Relaxed structures: Im-3m W(100) on P4/mmm TiAl(001)

4 cells of W(100) on 5 of TiAl(001), with [010] along [120]; the film is strained by −0.7% and −0.7% in the plane and +0.6% along its normal. The learned potential PET-MAD placed the film on the substrate, for up to three pairs of terminations. DFT then relaxed up to 6 Å on each side of the interface, with the rest of the substrate held and the rest of the film rigid, and the same atoms of each slab alone.

The interface (Al15Ti15W32), relaxed in r2SCAN+rVV10:
62
Lattice="2.8062 5.6124 0 -5.6124 2.8062 0 0 0 38.4" pbc="T T F"
Al -1.406 1.404 7.678
Al -4.212 4.21 7.678
Al -1.406 4.21 7.678
Al 1.4 4.21 7.678
Al -1.406 7.016 7.678
Ti -0.001 0 9.589
Ti -2.808 2.806 9.589
Ti -0.001 2.806 9.589
Ti -2.808 5.612 9.589
Ti -0.002 5.612 9.589
Al -1.405 1.403 11.628
Al -4.211 4.209 11.628
Al -1.405 4.209 11.628
Al 1.402 4.209 11.628
Al -1.405 7.015 11.628
Ti -0.009 2.817 13.638
Ti -2.82 5.604 13.637
Ti 0.01 5.618 13.638
Ti -2.801 8.405 13.638
Ti -2.808 2.805 13.658
Al -1.306 1.315 15.617
Al -4.311 4.292 15.617
Al -1.32 4.306 15.617
Al -1.49 6.914 15.616
Al 1.401 4.207 15.794
Ti -2.809 2.803 17.078
Ti -0.477 3.256 18.055
Ti -3.266 5.133 18.055
Ti 0.454 6.082 18.055
Ti -2.335 7.952 18.056
W -2.81 2.799 19.735
W -0.003 1.395 19.808
W 1.399 4.202 19.789
W -1.406 5.604 19.808
W -0.696 3.471 21.327
W -3.483 4.911 21.328
W 0.67 6.296 21.327
W -2.118 7.736 21.327
W -0.003 1.394 22.949
W -2.81 2.797 22.932
W 1.4 4.2 22.944
W -1.406 5.603 22.95
W -0.707 3.501 24.503
W -3.514 4.899 24.503
W 0.701 6.306 24.503
W -2.106 7.704 24.503
W -0.003 1.393 26.111
W -2.81 2.796 26.111
W 1.4 4.199 26.111
W -1.406 5.602 26.111
W -0.704 3.498 27.665
W -3.511 4.902 27.665
W 0.699 6.305 27.665
W -2.107 7.708 27.665
W -0.001 1.395 29.317
W -2.807 2.798 29.317
W 1.402 4.201 29.317
W -1.404 5.604 29.317
W -0.697 3.5 30.731
W -3.503 4.903 30.731
W 0.706 6.306 30.731
W -2.1 7.709 30.731

The strained slab of Im-3m W(100) alone (W32), relaxed in r2SCAN+rVV10:
32
Lattice="2.8062 5.6124 0 -5.6124 2.8062 0 0 0 24" pbc="T T F"
W -0.085 1.639 6.555
W -2.729 2.552 6.555
W 1.48 3.955 6.555
W -1.488 5.848 6.555
W -0.717 3.532 8.051
W -3.501 4.868 8.051
W 0.708 6.271 8.051
W -2.12 7.742 8.051
W -0.008 1.406 9.65
W -2.807 2.786 9.649
W 1.403 4.189 9.649
W -1.411 5.615 9.649
W -0.706 3.498 11.225
W -3.513 4.903 11.225
W 0.697 6.306 11.225
W -2.109 7.707 11.225
W -0.004 1.394 12.826
W -2.811 2.797 12.826
W 1.399 4.201 12.826
W -1.407 5.604 12.826
W -0.705 3.5 14.38
W -3.512 4.903 14.38
W 0.698 6.306 14.38
W -2.108 7.709 14.38
W -0.002 1.397 16.033
W -2.808 2.8 16.033
W 1.401 4.203 16.033
W -1.405 5.606 16.033
W -0.698 3.501 17.447
W -3.504 4.904 17.447
W 0.705 6.308 17.447
W -2.101 7.711 17.447

The interface (Al15Ti15W32), relaxed in r2SCAN+rVV10:
62
Lattice="2.8062 5.6124 0 -5.6124 2.8062 0 0 0 38.4" pbc="T T F"
Ti -2.811 2.805 7.666
Ti -0.005 2.805 7.666
Ti -2.811 5.611 7.666
Ti -0.005 5.611 7.666
Ti 2.801 5.611 7.666
Al -1.404 1.406 9.586
Al -4.211 4.212 9.586
Al -1.404 4.212 9.586
Al 1.402 4.212 9.586
Al -1.404 7.018 9.586
Ti -0.001 0 11.604
Ti -2.808 2.806 11.604
Ti -0.001 2.806 11.604
Ti -2.808 5.612 11.604
Ti -0.001 5.612 11.604
Al -1.393 1.423 13.623
Al -4.21 4.209 13.635
Al -1.416 4.189 13.622
Al 1.421 4.198 13.623
Al -1.424 7.027 13.622
Ti -0.001 5.612 15.511
Ti -0.031 0.038 15.696
Ti -2.846 2.776 15.696
Ti 0.038 2.836 15.696
Ti -2.777 5.573 15.695
Al -1.472 1.478 17.62
Al -1.336 4.133 17.62
Al 1.477 4.277 17.62
Al -1.48 6.947 17.62
Al -4.21 4.208 17.968
W -0.575 0.305 19.727
W -3.113 2.23 19.728
W 0.306 3.379 19.727
W -2.232 5.305 19.728
W -4.21 4.208 21.275
W -0.001 5.611 21.281
W -1.404 2.805 21.474
W -2.807 7.014 21.474
W -0.697 0.686 22.981
W -3.495 2.108 22.981
W 0.688 3.501 22.981
W -2.11 4.923 22.981
W -4.21 4.208 24.533
W -0.001 5.611 24.535
W -1.404 2.805 24.569
W -2.807 7.014 24.568
W -0.702 0.7 26.153
W -3.508 2.103 26.153
W 0.701 3.506 26.153
W -2.105 4.909 26.153
W -1.403 2.806 27.707
W -4.209 4.209 27.707
W 0 5.612 27.707
W -2.806 7.015 27.707
W -0.7 0.702 29.36
W -3.506 2.105 29.36
W 0.703 3.509 29.36
W -2.103 4.912 29.36
W -1.395 2.807 30.773
W -4.202 4.21 30.773
W 0.008 5.613 30.773
W -2.798 7.016 30.773
